Relaxed point defects in PBrS2Zn4 (I-42m)

Each is one defect in a periodic cell, named by the atoms that it adds and removes. Nearby atoms may have rearranged, and its site needn't be the most stable one. Unless it was free, the lattice is the bulk crystal's, which may come from another functional.

One Br vacancy (Br5P6S12Zn24, charge +1), relaxed in r2SCAN:
47
Lattice="2.7592 -8.2776 -5.58 2.7592 8.2776 -5.58 8.2776 -2.7592 5.58" pbc="T T T"
S 5.515 -2.77 -8.41
Zn 7.176 -1.666 -7.259
Zn 3.858 1.662 -7.27
Zn 3.991 -3.992 -7.075
Br 5.521 -5.512 -5.591
P 2.816 -2.703 -5.62
P 8.219 -2.71 -5.566
P 2.816 2.697 -5.573
P 8.237 2.701 -5.586
Br 5.509 5.507 -5.587
Zn 3.981 -7.06 -4.129
Zn 7.043 -3.988 -4.096
Zn 12.593 -3.972 -4.131
Zn 9.492 -1.505 -4.131
Zn 4.001 3.966 -4.117
Zn 3.858 -1.661 -3.925
Zn 7.183 1.659 -3.9
S 5.519 -8.27 -2.819
S 2.769 -5.5 -2.833
S 8.276 -5.506 -2.783
S 5.519 -2.771 -2.763
S 11.028 -2.759 -2.844
S 2.761 0.009 -2.777
S 8.299 -0.009 -2.757
S 5.516 2.776 -2.76
S 8.268 5.511 -2.795
Zn 6.739 -6.745 -1.49
Zn 4.281 -4.318 -1.461
Zn 9.816 -4.28 -1.499
Zn 1.196 -1.22 -1.501
Zn 6.725 -1.209 -1.473
Zn 4.313 1.204 -1.481
Zn 9.878 1.2 -1.461
Zn 6.724 4.343 -1.447
Br 8.285 -8.262 -0.021
Br 8.261 -2.776 0.004
P 5.53 0.013 0.008
Br 8.282 2.759 -0.023
Zn 9.841 -6.691 1.428
Zn 6.703 -4.333 1.477
Zn 4.319 -1.218 1.47
Zn 9.808 -1.235 1.471
Zn 6.737 1.229 1.495
S 8.286 -5.531 2.768
S 8.292 0.004 2.776
Zn 7.077 -1.555 4.059
P 8.282 -2.751 5.559

One Br vacancy (Br5P6S12Zn24, charge -1), relaxed in r2SCAN:
47
Lattice="2.7592 -8.2776 -5.58 2.7592 8.2776 -5.58 8.2776 -2.7592 5.58" pbc="T T T"
S 5.537 -2.703 -8.336
S 8.205 -0.011 -8.309
S 5.516 2.711 -8.334
Zn 3.969 -3.928 -7.11
Zn 6.658 -1.154 -6.667
Zn 4.329 1.176 -6.718
Br 5.529 -5.508 -5.586
P 2.856 -2.688 -5.559
P 8.178 -2.63 -5.619
P 2.865 2.651 -5.61
P 8.19 2.7 -5.594
Br 5.506 5.51 -5.597
Zn 4.309 -1.225 -4.476
Zn 6.819 1.303 -4.358
Zn 3.98 -7.057 -4.094
Zn 12.601 -3.973 -4.111
Zn 7.103 -3.916 -4.077
Zn 9.491 -1.59 -4.066
Zn 3.917 3.971 -4.067
S 5.512 -2.704 -2.851
S 2.828 -0.024 -2.865
S 8.29 -5.513 -2.796
S 11.094 -2.751 -2.768
S 8.238 -0.007 -2.833
S 5.506 2.724 -2.837
S 11.042 2.734 -2.799
S 8.251 5.51 -2.8
Zn 4.334 -4.306 -1.57
Zn 6.692 -6.721 -1.525
Zn 9.884 -4.324 -1.515
Zn 1.254 -1.204 -1.544
Zn 6.723 -1.223 -1.486
Zn 9.893 1.087 -1.542
Zn 4.301 1.201 -1.507
Zn 6.605 4.367 -1.536
Br 8.268 2.752 -0.059
Br 8.317 -8.245 -0.006
Br 8.241 -2.799 0.014
P 0.033 -0.003 -0.034
P 5.491 -0.013 0.013
Zn 9.931 -6.694 1.529
Zn 6.657 -4.392 1.506
Zn 4.236 -1.193 1.517
Zn 9.868 -1.206 1.502
Zn 6.744 1.215 1.459
S 8.288 0 2.777
Zn 7.057 -1.556 4.084

One Br vacancy (Br5P6S12Zn24, charge -2, atomic moments summing to 0.5 μB), relaxed in r2SCAN:
47
Lattice="2.7592 -8.2776 -5.58 2.7592 8.2776 -5.58 8.2776 -2.7592 5.58" pbc="T T T"
S 5.508 -2.758 -8.431
S 8.247 0.014 -8.357
Zn 3.962 -3.874 -7.097
Zn 6.49 -1.006 -6.778
Zn 4.497 1.009 -6.812
P 8.053 -2.524 -5.67
P 2.965 2.515 -5.661
Br 5.535 -5.49 -5.582
Br 5.5 5.51 -5.59
P 3.002 -2.524 -5.521
P 8.071 2.534 -5.501
Zn 4.538 -1.011 -4.402
Zn 6.589 1.025 -4.335
Zn 3.983 -7.044 -4.1
Zn 12.553 -3.995 -4.141
Zn 7.114 -3.86 -4.063
Zn 9.426 -1.593 -4.095
Zn 3.905 3.891 -4.087
S 2.78 -5.508 -2.806
S 8.291 -5.476 -2.762
S 5.528 -2.765 -2.758
S 11.033 -2.757 -2.843
S 2.798 -0.007 -2.816
S 8.283 -0.034 -2.772
S 5.505 2.75 -2.8
S 8.24 5.508 -2.789
Zn 10.011 0.992 -1.566
Zn 6.67 -6.702 -1.497
Zn 4.361 -4.382 -1.504
Zn 9.914 -4.3 -1.489
Zn 1.234 -1.199 -1.531
Zn 6.741 -1.243 -1.468
Zn 4.304 1.214 -1.503
Zn 6.509 4.458 -1.548
Br 8.244 2.75 -0.074
Br 8.366 -8.196 -0.039
P 0.014 0.003 -0.024
P 5.513 0.002 0.011
Br 8.2 -2.845 0.079
Zn 10.041 -6.577 1.499
Zn 6.558 -4.49 1.539
Zn 4.258 -1.19 1.497
Zn 9.887 -1.208 1.492
Zn 6.734 1.248 1.474
S 8.298 -5.557 2.768
S 8.304 0.029 2.775
Zn 7.063 -1.539 4.077

One S vacancy (Br6P6S11Zn24, charge +2), relaxed in r2SCAN:
47
Lattice="2.7592 -8.2776 -5.58 2.7592 8.2776 -5.58 8.2776 -2.7592 5.58" pbc="T T T"
S 5.531 -2.798 -8.377
S 8.337 -0.064 -8.321
Zn 3.953 -3.996 -7.111
Zn 7.052 -1.618 -7.07
Zn 3.574 1.093 -6.718
Br 5.515 -5.509 -5.552
P 8.284 -2.769 -5.574
P 13.742 -2.762 -5.58
P 2.822 -2.74 -5.594
Br 5.522 -0.018 -5.592
Br 11.018 0.005 -5.573
P 8.269 2.728 -5.583
P 2.763 2.809 -5.576
Br 5.487 5.529 -5.592
Zn 4.415 -7.462 -4.442
Zn 7.109 -3.973 -4.069
Zn 12.612 -4.042 -4.087
Zn 9.44 -1.526 -4.088
Zn 7.027 1.584 -4.069
Zn 4.016 3.922 -4.051
Zn 3.929 -1.508 -4.04
S 10.999 -2.82 -2.859
S 8.281 -5.536 -2.794
S 5.575 -2.666 -2.834
S 2.731 0.038 -2.791
S 8.274 0.033 -2.817
S 5.533 2.751 -2.754
S 10.984 2.789 -2.757
S 8.291 5.508 -2.756
Zn 6.729 -6.697 -1.531
Zn 9.816 -4.344 -1.518
Zn 1.18 -1.166 -1.531
Zn 6.787 -1.143 -1.484
Zn 4.312 1.2 -1.492
Zn 9.792 1.181 -1.509
Zn 6.75 4.296 -1.459
Zn 4.699 -3.827 -1.133
Br 8.278 -2.772 0.002
P 5.513 -0.007 0.002
Br 8.292 2.745 -0.009
Zn 9.396 -6.345 1.116
Zn 6.681 -4.297 1.512
Zn 4.38 -1.239 1.527
Zn 9.799 -1.17 1.487
Zn 6.736 1.225 1.452
S 8.257 0.013 2.779
Zn 7.089 -1.52 4.058

One S vacancy (Br6P6S11Zn24, charge -2), relaxed in r2SCAN:
47
Lattice="2.7592 -8.2776 -5.58 2.7592 8.2776 -5.58 8.2776 -2.7592 5.58" pbc="T T T"
Zn 6.067 1.097 -9.043
S 5.481 -2.781 -8.405
S 8.195 0.027 -8.354
Zn 4.398 1.573 -7.358
Zn 7.083 -1.607 -7.1
Zn 4.002 -4.006 -7.014
P 2.987 2.665 -5.765
Br 5.505 -5.551 -5.575
P 8.3 -2.811 -5.601
P 2.74 -8.166 -5.516
Br 5.594 -0.113 -5.446
Br 5.445 5.678 -5.433
Zn 7.097 1.577 -4.159
Zn 3.958 3.977 -4.158
Zn 7.068 -4.016 -4.114
Zn 12.494 -3.942 -4.124
Zn 4.044 -1.622 -4.115
Zn 9.51 -1.565 -4.126
Zn 2.173 -3.807 -3.431
S 8.248 -5.593 -2.787
S 10.925 -2.856 -2.778
S 5.623 -2.752 -2.79
S 2.788 -0.005 -2.806
S 8.331 0.054 -2.825
S 5.52 2.759 -2.817
Zn 3.861 -4.315 -1.753
Zn 9.985 1.192 -1.573
Zn 9.795 -9.774 -1.463
Zn 6.627 -6.722 -1.458
Zn 9.817 -4.425 -1.473
Zn 6.756 -1.177 -1.539
Zn 1.13 -1.104 -1.483
Zn 4.287 1.25 -1.463
Zn 6.756 4.301 -1.537
P 5.313 -5.377 -0.162
Br 8.311 2.682 -0.051
Br 8.211 -8.233 -0.034
Br 8.297 -2.743 -0.014
P 5.528 -0.002 -0.015
P 10.996 -5.627 0.064
Zn 6.644 -4.3 1.379
Zn 9.968 -1.204 1.372
Zn 4.257 -1.13 1.515
Zn 6.742 1.167 1.502
S 8.277 -5.437 2.734
S 8.356 -0.027 2.733
S 5.523 -2.721 2.763

One S vacancy (Br6P6S11Zn24, charge -1, atomic moments summing to 0.6 μB), relaxed in r2SCAN:
47
Lattice="2.7592 -8.2776 -5.58 2.7592 8.2776 -5.58 8.2776 -2.7592 5.58" pbc="T T T"
Zn 6.187 1.204 -9.143
S 5.504 -2.785 -8.399
S 8.184 0.03 -8.359
Zn 4.307 1.6 -7.341
Zn 7.084 -1.603 -7.082
Zn 4.017 -4.011 -7.018
P 2.949 2.698 -5.751
P 8.298 -2.802 -5.578
Br 5.499 -5.557 -5.549
P 2.75 -2.857 -5.508
Br 5.552 -0.07 -5.529
Zn 3.971 3.973 -4.151
Zn 7.063 -4.024 -4.107
Zn 12.524 -3.979 -4.119
Zn 4.008 -1.56 -4.111
Zn 9.519 -1.556 -4.117
Zn 7.085 1.548 -4.137
Zn 2.069 -3.913 -3.542
S 8.275 -5.573 -2.772
S 5.55 -2.772 -2.805
S 11.004 -2.813 -2.764
S 2.776 0.016 -2.795
S 8.307 0.023 -2.81
S 5.525 2.763 -2.815
Zn 3.974 -4.377 -1.76
Zn 9.932 1.209 -1.555
Zn 9.777 -9.771 -1.479
Zn 6.66 -6.736 -1.459
Zn 6.724 -1.206 -1.521
Zn 1.153 -1.088 -1.452
Zn 4.297 1.255 -1.466
Zn 6.745 4.302 -1.518
Zn 9.82 -4.387 -1.439
P 5.346 -5.426 -0.132
Br 8.237 -8.228 -0.002
Br 8.29 -2.755 -0.016
Br 2.707 -2.662 0.029
P 5.522 0.003 -0.008
Br 8.305 2.696 -0.03
P 10.993 -10.911 0.077
Zn 6.658 -4.297 1.393
Zn 9.95 -1.202 1.374
Zn 4.237 -1.15 1.48
Zn 6.75 1.167 1.508
S 8.36 -0.029 2.744
S 8.308 -5.447 2.761
S 5.503 -2.724 2.758

One P vacancy (Br6P5S12Zn24, charge +3), relaxed in r2SCAN:
47
Lattice="2.7592 -8.2776 -5.58 2.7592 8.2776 -5.58 8.2776 -2.7592 5.58" pbc="T T T"
S 5.563 -2.815 -8.321
S 8.307 -0.073 -8.333
S 5.453 2.795 -8.341
Zn 3.987 -3.995 -6.965
Zn 7.027 -1.539 -6.983
Zn 3.992 1.51 -6.996
P 8.251 -2.788 -5.562
P 2.774 -2.715 -5.564
Br 11.11 -0.107 -5.608
Br 5.533 0.011 -5.587
P 8.26 2.74 -5.604
P 2.763 2.755 -5.575
Br 5.447 -5.627 -5.544
Zn 9.42 -1.564 -4.078
Zn 4.057 -1.524 -4.122
Zn 7.074 1.555 -4.081
Zn 3.971 3.909 -4.079
Zn 7.061 -3.974 -4.049
Zn 4.351 -6.686 -3.618
Zn 12.2 -4.369 -3.631
S 10.98 2.713 -2.851
S 8.285 -5.524 -2.778
S 5.519 -2.754 -2.776
S 11.005 -2.716 -2.753
S 8.276 0.006 -2.8
S 2.804 0.058 -2.809
S 5.53 2.76 -2.795
S 8.223 5.464 -2.847
Zn 1.587 -1.598 -1.975
Zn 6.782 -6.738 -1.454
Zn 4.31 -4.254 -1.459
Zn 6.739 -1.202 -1.504
Zn 9.837 1.134 -1.511
Zn 4.386 1.21 -1.486
Zn 6.667 4.308 -1.488
Zn 9.767 -4.301 -1.436
Br 8.271 -2.753 0.012
Br 2.661 -2.678 -0.03
P 5.578 0.023 0.011
Br 8.387 2.86 -0.016
Zn 9.822 -6.748 1.407
Zn 6.744 -4.287 1.388
Zn 4.292 -1.2 1.404
Zn 9.806 -1.239 1.432
Zn 6.764 1.309 1.446
S 8.34 0.049 2.769
Zn 6.679 -1.169 3.602

One P vacancy (Br6P5S12Zn24, charge -3), relaxed in r2SCAN:
47
Lattice="2.7592 -8.2776 -5.58 2.7592 8.2776 -5.58 8.2776 -2.7592 5.58" pbc="T T T"
Zn 5.251 -1.18 -9.958
S 5.697 -2.858 -8.286
S 5.401 2.897 -8.334
Zn 7.232 -1.54 -7.107
Zn 3.909 1.551 -7.123
Zn 4.048 -3.9 -7.03
Br 5.518 -0.019 -5.604
Br 11.01 -0.024 -5.609
P 2.769 2.756 -5.582
Br 5.531 -5.521 -5.544
P 8.304 -2.786 -5.546
Br 5.558 5.522 -5.532
Zn 3.091 -7.091 -4.412
Zn 7.025 -3.988 -4.103
Zn 9.565 -1.595 -4.082
Zn 7.074 1.507 -4.122
Zn 4.061 3.929 -4.112
Zn 3.878 -1.469 -4.028
S 10.871 2.664 -2.883
S 5.539 -8.276 -2.848
S 8.291 -5.495 -2.78
S 5.479 -2.751 -2.788
S 11.111 -2.773 -2.849
S 8.252 -0.067 -2.808
S 5.548 2.679 -2.773
S 2.708 0.014 -2.7
S 8.307 5.484 -2.718
Zn 6.715 -6.799 -1.532
Zn 4.223 -4.283 -1.472
Zn 9.892 -4.24 -1.547
Zn 6.711 -1.231 -1.468
Zn 4.285 1.155 -1.457
Zn 9.766 1.167 -1.486
Zn 6.744 4.293 -1.501
P 5.488 -5.545 -0.065
P 11.027 -5.471 0.008
Br 8.263 -2.757 0.026
P 5.529 -0.026 0.048
Br 8.268 2.752 -0.047
Zn 9.726 -6.694 1.439
Zn 6.766 1.277 1.445
Zn 6.584 -4.32 1.497
Zn 4.368 -1.261 1.6
Zn 9.901 -1.189 1.551
S 8.382 0.171 2.723
Zn 8.547 -3.917 4.373
Zn 7.951 -1.553 4.351

One P vacancy (Br6P5S12Zn24, charge +2, atomic moments summing to 0.5 μB), relaxed in r2SCAN:
47
Lattice="2.7592 -8.2776 -5.58 2.7592 8.2776 -5.58 8.2776 -2.7592 5.58" pbc="T T T"
S 5.461 2.81 -8.36
S 5.562 -2.816 -8.346
S 8.325 -0.08 -8.34
Zn 3.973 -4.018 -7
Zn 7.028 -1.548 -6.999
Zn 4.012 1.511 -7.026
P 8.259 -2.799 -5.577
P 2.775 -2.732 -5.579
Br 5.505 -0.019 -5.584
Br 5.465 -5.608 -5.529
Zn 9.465 -1.521 -4.156
Zn 4.015 3.97 -4.169
Zn 3.962 -1.549 -4.052
Zn 7.07 1.552 -4.11
Zn 7.078 -3.962 -4.031
Zn 12.219 -4.348 -3.678
Zn 4.345 -6.705 -3.624
S 8.29 -5.526 -2.762
S 5.515 -2.745 -2.773
S 11.008 -2.711 -2.78
S 8.283 0.006 -2.83
S 2.757 0.068 -2.79
S 5.523 2.771 -2.831
S 8.261 5.459 -2.838
Zn 1.046 -1.059 -1.751
Zn 9.835 1.171 -1.551
Zn 6.756 -1.196 -1.51
Zn 4.376 1.21 -1.519
Zn 6.685 4.311 -1.523
Zn 6.829 -6.785 -1.422
Zn 9.777 -4.285 -1.433
Zn 4.259 -4.203 -1.435
Br 8.417 -8.436 -0.063
P 5.485 -5.544 -0.066
Br 2.61 -2.592 -0.074
Br 8.273 -2.748 0.002
P 5.569 0.023 -0.008
P 11.056 0.021 -0.049
Br 8.347 2.819 0.01
Zn 9.787 -6.717 1.413
Zn 6.699 -4.335 1.402
Zn 4.33 -1.234 1.407
Zn 9.859 -1.182 1.427
Zn 6.726 1.212 1.531
S 8.226 -5.517 2.737
S 8.335 -0.017 2.791
Zn 7.21 -1.736 3.832

One P vacancy (Br6P5S12Zn24, charge -2, atomic moments summing to 0.5 μB), relaxed in r2SCAN:
47
Lattice="2.7592 -8.2776 -5.58 2.7592 8.2776 -5.58 8.2776 -2.7592 5.58" pbc="T T T"
Zn 5.148 -0.95 -9.968
S 5.608 -2.787 -8.37
Zn 7.146 -1.591 -7.093
Zn 3.92 1.546 -7.131
Zn 4.03 -3.9 -7.041
P 2.762 -2.695 -5.57
Br 5.504 -0.024 -5.587
P 8.281 2.726 -5.602
Br 5.413 -5.595 -5.52
P 8.272 -2.805 -5.546
Zn 6.988 -4.003 -4.094
Zn 9.565 -1.612 -4.094
Zn 7.068 1.5 -4.113
Zn 4.001 3.958 -4.117
Zn 3.855 -1.479 -3.98
Zn 3.664 -7.317 -3.771
S 11.171 -2.786 -2.912
S 8.299 -5.48 -2.778
S 5.484 -2.742 -2.775
S 8.282 -0.056 -2.819
S 5.513 2.695 -2.802
S 10.957 2.73 -2.806
S 8.182 5.489 -2.82
S 5.634 -8.281 -2.717
S 2.716 -5.395 -2.741
S 2.633 0 -2.664
Zn 9.941 -4.245 -1.585
Zn 6.729 -1.212 -1.484
Zn 4.251 1.171 -1.496
Zn 9.795 1.186 -1.497
Zn 6.697 4.246 -1.481
Zn 6.844 -6.768 -1.427
Zn 4.279 -4.265 -1.431
Br 8.296 2.78 -0.059
Br 8.393 -8.374 -0.015
Br 8.263 -2.764 0.005
Br 2.72 -2.715 0.001
P 5.53 0.023 0.003
P 11.035 -0.019 -0.01
Zn 6.758 1.291 1.442
Zn 9.771 -6.68 1.461
Zn 6.654 -4.338 1.517
Zn 4.3 -1.228 1.458
Zn 9.866 -1.201 1.538
S 8.325 0.134 2.746
Zn 7.417 -1.805 3.775
Zn 8.683 -3.726 4.35

One Zn vacancy (Br6P6S12Zn23, charge -2), relaxed in r2SCAN:
47
Lattice="2.7592 -8.2776 -5.58 2.7592 8.2776 -5.58 8.2776 -2.7592 5.58" pbc="T T T"
S 5.522 -2.741 -8.366
Zn 7.168 -1.549 -7.132
Zn 3.983 1.638 -7.116
Zn 4.013 -3.999 -7.036
Br 5.517 -5.518 -5.614
P 8.274 -2.777 -5.565
Br 5.516 -0.002 -5.577
Br 11.027 0.001 -5.559
P 2.75 2.756 -5.559
Br 5.517 5.51 -5.558
P 2.991 -8.049 -5.458
Zn 7.015 -4.03 -4.142
Zn 12.751 -3.807 -4.125
Zn 3.969 -1.543 -4.108
Zn 9.519 -1.548 -4.119
Zn 7.068 1.541 -4.121
Zn 3.974 4.006 -4.092
S 5.535 -8.31 -2.822
S 2.722 -5.509 -2.822
S 8.266 -5.538 -2.799
S 5.499 -2.786 -2.801
S 11.048 -2.743 -2.792
S 2.75 -0.016 -2.794
S 8.277 -0.009 -2.796
S 5.521 2.74 -2.795
S 11.004 2.768 -2.801
S 8.292 5.484 -2.791
Zn 6.671 -6.822 -1.527
Zn 4.208 -4.374 -1.53
Zn 9.852 -4.328 -1.542
Zn 6.697 -1.224 -1.523
Zn 9.826 1.21 -1.484
Zn 6.727 4.297 -1.487
Zn 1.058 -1.137 -1.448
Zn 4.251 1.232 -1.447
P 5.509 -5.526 -0.046
P 11.025 -5.522 -0.009
Br 8.266 -2.77 -0.023
P 5.516 -0.016 -0.009
Br 8.298 2.773 0.004
Zn 9.853 -6.735 1.537
Zn 6.698 -4.336 1.467
Zn 4.308 -1.189 1.543
Zn 9.818 -1.212 1.517
Zn 6.737 1.197 1.478
S 8.269 -0.003 2.794
Zn 7.144 -1.699 4.135

One interstitial Br atom (Br7P6S12Zn24, charge +1), loosely relaxed in r2SCAN:
49
Lattice="2.7592 -8.2776 -5.58 2.7592 8.2776 -5.58 8.2776 -2.7592 5.58" pbc="T T T"
S 5.488 -2.664 -8.238
Zn 4.174 1.35 -8.008
Zn 7.248 -1.63 -7.127
Zn 3.96 -3.963 -6.99
Br 5.556 -5.518 -5.622
P 8.359 -2.928 -5.638
P 2.804 -2.65 -5.572
Br 11.041 -0.02 -5.565
Br 4.034 1.492 -5.626
Br 5.506 5.443 -5.562
P 2.794 8.217 -5.585
P 8.297 2.679 -5.539
Br 6.044 -0.505 -5.224
Zn 4.121 -7.118 -4.216
Zn 12.614 -4.106 -4.186
Zn 9.411 -1.541 -4.217
Zn 7.069 -3.961 -4.073
Zn 4.029 -1.57 -4.006
Zn 7.116 1.476 -4.03
Zn 3.994 4.135 -3.863
S 2.917 -5.431 -3.018
S 10.945 -2.888 -3.022
S 5.582 -8.301 -2.82
S 8.271 -5.505 -2.761
S 2.761 0.009 -2.764
S 5.536 2.72 -2.793
S 8.318 5.466 -2.794
S 5.539 -2.826 -2.697
S 8.376 -0.065 -2.734
Zn 9.886 1.191 -1.568
Zn 6.739 -6.744 -1.494
Zn 9.82 -4.298 -1.485
Zn 1.251 -1.253 -1.494
Zn 6.779 -1.248 -1.452
Zn 4.33 1.189 -1.479
Zn 6.845 4.178 -1.507
Zn 4.345 -4.37 -1.42
P 5.538 -0.03 0.001
Br 8.329 2.626 -0.011
Br 8.331 -2.746 0.055
P 10.746 0.302 0.364
Zn 9.813 -6.658 1.373
Zn 6.758 -4.332 1.468
Zn 4.354 -1.273 1.48
Zn 6.66 1.19 1.542
Zn 9.636 -1.201 1.72
S 8.321 -5.551 2.777
S 8.157 0.049 2.945
Zn 7.042 -1.618 4.139

One interstitial Br atom (Br7P6S12Zn24, charge -1), loosely relaxed in r2SCAN:
49
Lattice="2.7592 -8.2776 -5.58 2.7592 8.2776 -5.58 8.2776 -2.7592 5.58" pbc="T T T"
S 8.259 0.035 -8.302
S 5.71 -2.676 -8.17
Zn 3.9 -3.924 -7.254
Zn 7.21 -1.506 -6.867
Zn 4.043 1.688 -6.874
P 2.834 -2.759 -5.629
Br 5.493 -5.52 -5.528
P 8.356 -2.863 -5.467
Br 5.553 0.023 -5.49
Br 11.034 -0.01 -5.508
P 2.765 8.217 -5.535
P 8.222 2.781 -5.416
Zn 3.969 -7.055 -4.081
Zn 3.98 -1.542 -4.095
Zn 3.853 4.126 -4.106
Br 11.036 -5.5 -4.031
Zn 7.035 -4.031 -4.022
Zn 9.637 -1.683 -4.049
Zn 7.084 1.582 -3.859
Zn 12.785 -3.817 -3.801
S 8.303 -0.199 -2.859
S 5.309 2.804 -2.875
S 5.502 -2.763 -2.752
S 2.742 -0.021 -2.78
S 2.818 -5.509 -2.721
S 8.108 -5.579 -2.628
S 11.161 -2.598 -2.579
Zn 9.933 1.024 -1.678
Zn 6.526 4.406 -1.666
Zn 9.885 -4.378 -1.589
Zn 1.214 -1.264 -1.475
Zn 4.242 1.275 -1.496
Br 8.325 2.809 -1.451
Zn 9.715 -9.939 -1.375
Zn 4.354 -4.299 -1.413
Zn 6.774 -1.255 -1.438
Zn 6.611 -6.721 -1.329
P 5.538 0.084 -0.064
Br 8.245 -2.802 0.034
Br 2.76 -2.733 0.025
P 10.941 0.07 0.085
Zn 9.983 -6.759 1.443
Zn 4.279 -1.04 1.442
Zn 9.743 -1.27 1.496
Zn 6.678 -4.345 1.707
Zn 6.58 1.058 1.688
S 8.466 -5.595 2.71
S 5.408 -2.574 2.728
S 8.212 -0.199 2.916

One interstitial S atom (Br6P6S13Zn24, charge -2), loosely relaxed in r2SCAN:
49
Lattice="2.7592 -8.2776 -5.58 2.7592 8.2776 -5.58 8.2776 -2.7592 5.58" pbc="T T T"
S 8.285 0.033 -8.312
S 5.811 -2.689 -8.186
Zn 3.819 -3.872 -7.456
Zn 7.285 -1.537 -6.901
Zn 4.06 1.695 -6.913
P 2.87 -2.792 -5.665
Br 5.511 -5.565 -5.554
Br 5.567 -0.014 -5.505
Br 11.06 -0.037 -5.544
P 2.784 8.171 -5.545
P 8.391 -2.865 -5.449
P 8.242 2.753 -5.419
Zn 3.982 -7.088 -4.106
Zn 7.038 -4.062 -4.054
Zn 3.978 -1.601 -4.095
Zn 3.909 4.083 -4.081
Zn 12.703 -3.998 -3.956
Zn 9.663 -1.665 -4.026
Zn 7.058 1.503 -3.945
S 11.121 -5.595 -3.794
S 5.386 2.744 -2.858
S 2.849 -5.517 -2.752
S 5.526 -2.789 -2.755
S 8.303 -0.168 -2.834
S 2.762 -0.044 -2.809
S 8.086 -5.607 -2.683
S 11.23 -2.573 -2.633
Zn 10.084 -4.562 -1.877
Zn 9.931 1.039 -1.653
Zn 6.562 4.332 -1.62
Zn 1.224 -1.276 -1.514
Zn 4.252 1.226 -1.505
Zn 4.371 -4.325 -1.422
Zn 6.793 -1.299 -1.414
Zn 6.651 -6.73 -1.34
Br 8.478 2.915 -1.22
P 5.566 0.068 -0.073
Br 8.256 -2.842 0.018
Br 2.791 -2.749 -0.007
P 10.982 0.052 0.087
Zn 10.005 -6.764 1.406
Zn 9.733 -1.297 1.46
Zn 4.325 -1.028 1.458
Zn 6.725 1.168 1.528
Zn 6.702 -4.355 1.692
S 8.476 -5.622 2.686
S 5.38 -2.63 2.71
S 8.184 -0.303 2.867
Zn 6.984 -1.755 4.15

One interstitial S atom (Br6P6S13Zn24, charge -1, atomic moments summing to 0.7 μB), loosely relaxed in r2SCAN:
49
Lattice="2.7592 -8.2776 -5.58 2.7592 8.2776 -5.58 8.2776 -2.7592 5.58" pbc="T T T"
S 8.286 0.007 -8.312
S 5.749 -2.698 -8.197
Zn 3.803 -3.849 -7.43
Zn 7.242 -1.533 -6.883
Zn 4.053 1.676 -6.911
P 2.868 -2.794 -5.606
P 2.797 8.195 -5.567
Br 5.508 -5.552 -5.545
P 8.379 -2.884 -5.47
Br 5.561 -0.009 -5.506
Br 11.062 -0.038 -5.527
P 8.257 2.753 -5.437
Zn 4 -7.091 -4.105
Zn 7.046 -4.077 -4.057
Zn 4.011 -1.58 -4.069
Zn 3.914 4.07 -4.096
Zn 12.699 -3.971 -3.992
Zn 9.627 -1.669 -4.043
Zn 7.068 1.518 -3.95
S 11.085 -5.574 -3.791
S 5.391 2.757 -2.865
S 5.542 -2.799 -2.756
S 8.298 -0.167 -2.845
S 2.769 -0.038 -2.807
S 8.13 -5.616 -2.671
S 2.85 -5.542 -2.74
S 11.198 -2.601 -2.639
Zn 10.087 -4.553 -1.824
Zn 9.921 1.037 -1.678
Zn 6.583 4.336 -1.639
Zn 1.231 -1.282 -1.519
Zn 4.248 1.251 -1.506
Zn 4.368 -4.322 -1.422
Zn 6.803 -1.299 -1.422
Zn 6.66 -6.76 -1.339
Br 8.484 2.914 -1.212
P 5.551 0.057 -0.088
Br 2.785 -2.753 -0.002
Br 8.274 -2.834 0.026
P 10.966 0.056 0.074
Zn 10 -6.803 1.442
Zn 4.321 -1.053 1.445
Zn 9.75 -1.296 1.462
Zn 6.705 1.134 1.515
Zn 6.719 -4.351 1.666
S 8.478 -5.622 2.684
S 5.417 -2.626 2.704
S 8.215 -0.25 2.876
Zn 6.972 -1.711 4.165

One interstitial P atom (Br6P7S12Zn24, charge +1), loosely relaxed in r2SCAN:
49
Lattice="2.7592 -8.2776 -5.58 2.7592 8.2776 -5.58 8.2776 -2.7592 5.58" pbc="T T T"
S 8.205 -0.147 -8.409
S 5.5 -2.786 -8.346
Zn 4.078 -4.165 -7.138
Zn 4.243 1.83 -7.104
Zn 7.068 -1.653 -7.039
Br 5.558 -5.522 -5.571
Br 5.515 -0.021 -5.623
P 2.854 2.778 -5.605
P 8.348 -2.777 -5.53
P 8.147 2.737 -5.531
Zn 3.849 -1.51 -4.346
Zn 4.004 -7.087 -4.137
Zn 12.658 -3.986 -4.103
Zn 7.002 -3.834 -4.07
Zn 9.525 -1.451 -4.119
Zn 3.984 4.002 -4.075
Zn 6.971 1.579 -4.001
S 2.937 -5.373 -2.926
S 5.394 -2.627 -2.915
S 11.358 -2.367 -2.929
S 2.838 -0.092 -2.817
S 8.275 0.029 -2.798
S 8.297 5.436 -2.823
S 5.464 2.773 -2.719
P 9.682 -5.522 -2.407
S 7.638 -5.354 -2.429
Zn 6.67 -1.146 -1.554
Zn 4.395 -4.207 -1.51
Zn 1.262 -1.264 -1.521
Zn 9.85 1.181 -1.497
Zn 6.766 4.276 -1.461
Zn 10.297 -3.547 -1.374
Zn 4.36 1.166 -1.444
Zn 6.405 -7.005 -1.335
P 10.833 -5.679 -0.326
Br 8.291 -8.294 -0.126
Br 8.341 -2.752 -0.059
Br 8.37 2.752 -0.061
Br 2.792 -2.763 -0.001
P 0.067 -0.055 -0.029
P 5.6 0.023 0.095
Zn 9.773 -6.763 1.42
Zn 10.017 -1.324 1.42
Zn 6.742 -4.417 1.467
Zn 4.35 -1.258 1.497
Zn 7.101 0.993 1.51
S 8.318 -5.559 2.752
S 8.501 -0.289 2.793
Zn 7.102 -1.706 4.036
